Relaxed structures: LiSn3BiTe5

The outermost plane of Sn on both faces of a (11-20) film of LiSn3BiTe5 was replaced by Ge or Pb. The film has 40 atoms in its cell. They relaxed, at the in-plane lattice that an earlier step gave it.

A (11-20) film of LiSn3BiTe5, about 9 Å thick (on the ordered crystal's own axes), relaxed in PBEsol:
40
Lattice="18.2151 -0.0001 0 -1.0641 7.5512 0 0 0 19.6032" pbc="T T F"
Te 1.437 1.761 6.344
Te 12.364 2.72 6.382
Te 4.732 4.683 6.354
Te 15.611 5.738 6.412
Te 8.03 7.518 6.394
Sn 6.658 2.478 6.636
Sn 9.972 5.291 6.618
Sn 2.317 7.099 6.724
Bi 14.505 0.497 6.769
Li -0.481 3.73 7.211
Li -0.991 7.518 7.944
Bi 14.02 4.279 8.337
Sn 10.541 1.483 8.389
Sn 2.928 3.24 8.383
Sn 6.19 6.158 8.376
Te 8.492 3.737 8.629
Te 5.233 0.901 8.674
Te 11.77 6.512 8.669
Te 16.083 1.91 8.756
Te 0.944 5.543 8.774
Te 1.476 1.767 10.829
Te 15.551 5.686 10.848
Te 12.302 2.737 10.934
Te 4.701 4.677 10.929
Te 7.96 7.512 10.974
Sn 6.722 2.383 11.228
Sn 10.009 5.259 11.214
Sn 2.396 7.016 11.22
Bi 14.552 0.504 11.266
Li -0.459 3.742 11.659
Li -1.013 7.505 12.392
Bi 13.973 4.273 12.834
Sn 2.849 3.324 12.879
Sn 10.504 1.515 12.985
Sn 6.126 6.254 12.967
Te 5.265 0.908 13.249
Te 16.143 1.962 13.191
Te 8.562 3.743 13.209
Te 11.832 6.496 13.221
Te 0.905 5.537 13.259

A (11-20) film of LiSn3BiTe5, about 9 Å thick (on the ordered crystal's own axes), with Ge for the outermost Sn, relaxed in PBEsol:
40
Lattice="18.2151 -0.0001 0 -1.0641 7.5512 0 0 0 19.9151" pbc="T T F"
Te 1.574 1.652 6.608
Te 12.315 2.735 6.563
Te 4.85 4.571 6.568
Te 15.567 5.703 6.605
Te 8.085 7.414 6.598
Bi 14.406 0.5 6.891
Ge 9.87 5.347 6.94
Ge 6.642 2.549 6.95
Ge 2.364 7.209 6.984
Li -0.477 3.766 7.384
Li -1.019 7.451 8.08
Bi 13.959 4.272 8.529
Sn 10.497 1.504 8.564
Sn 3.002 3.273 8.59
Sn 6.195 6.177 8.574
Te 5.271 0.924 8.773
Te 16.038 1.895 8.849
Te 8.461 3.753 8.758
Te 1.085 5.618 8.811
Te 11.672 6.485 8.792
Te 1.617 1.842 11.104
Te 12.204 2.71 11.123
Te 4.739 4.7 11.142
Te 15.506 5.67 11.066
Te 7.929 7.529 11.157
Sn 6.727 2.401 11.342
Sn 2.47 7.049 11.325
Bi 14.491 0.496 11.386
Sn 9.965 5.279 11.351
Li -0.487 3.676 11.835
Li -1.01 7.541 12.531
Ge 2.896 3.434 12.931
Ge 10.402 1.571 12.976
Bi 13.874 4.275 13.024
Ge 6.109 6.325 12.965
Te 5.382 0.795 13.347
Te 16.099 1.928 13.31
Te 8.617 3.638 13.318
Te 1.042 5.427 13.307
Te 11.783 6.511 13.352

A (11-20) film of LiSn3BiTe5, about 9 Å thick (on the ordered crystal's own axes), with Pb for the outermost Sn, relaxed in PBEsol:
40
Lattice="18.2151 -0.0001 0 -1.0641 7.5512 0 0 0 19.9151" pbc="T T F"
Te 1.371 1.77 6.442
Te 9.08 0.007 6.534
Te 12.381 2.755 6.527
Te 4.686 4.704 6.478
Te 15.661 5.836 6.621
Pb 10.031 5.258 6.748
Pb 6.664 2.411 6.776
Bi 14.557 0.515 6.939
Pb 2.272 6.998 6.9
Li -0.469 3.687 7.344
Li 0.144 0.045 8.235
Sn 10.55 1.498 8.539
Sn 2.894 3.184 8.503
Bi 14.035 4.321 8.488
Sn 6.182 6.137 8.508
Te 8.493 3.739 8.824
Te 11.807 6.574 8.849
Te 5.204 0.855 8.886
Te 16.083 1.974 8.929
Te 0.858 5.426 9.032
Te 1.39 1.651 10.884
Te 4.672 4.631 11.029
Te 15.551 5.75 10.986
Te 12.339 2.798 11.066
Te 7.961 7.515 11.091
Bi 14.567 0.545 11.427
Sn 6.714 2.362 11.407
Sn 10.018 5.273 11.376
Sn 2.362 6.959 11.413
Li -0.388 3.82 11.68
Li -1.002 7.463 12.571
Pb 2.804 3.222 13.015
Bi 14.025 4.291 12.976
Pb 6.132 6.187 13.14
Pb 10.563 1.482 13.167
Te 16.193 2.061 13.294
Te 5.218 0.929 13.438
Te 8.548 3.783 13.381
Te 11.849 6.531 13.388
Te 0.839 5.546 13.474
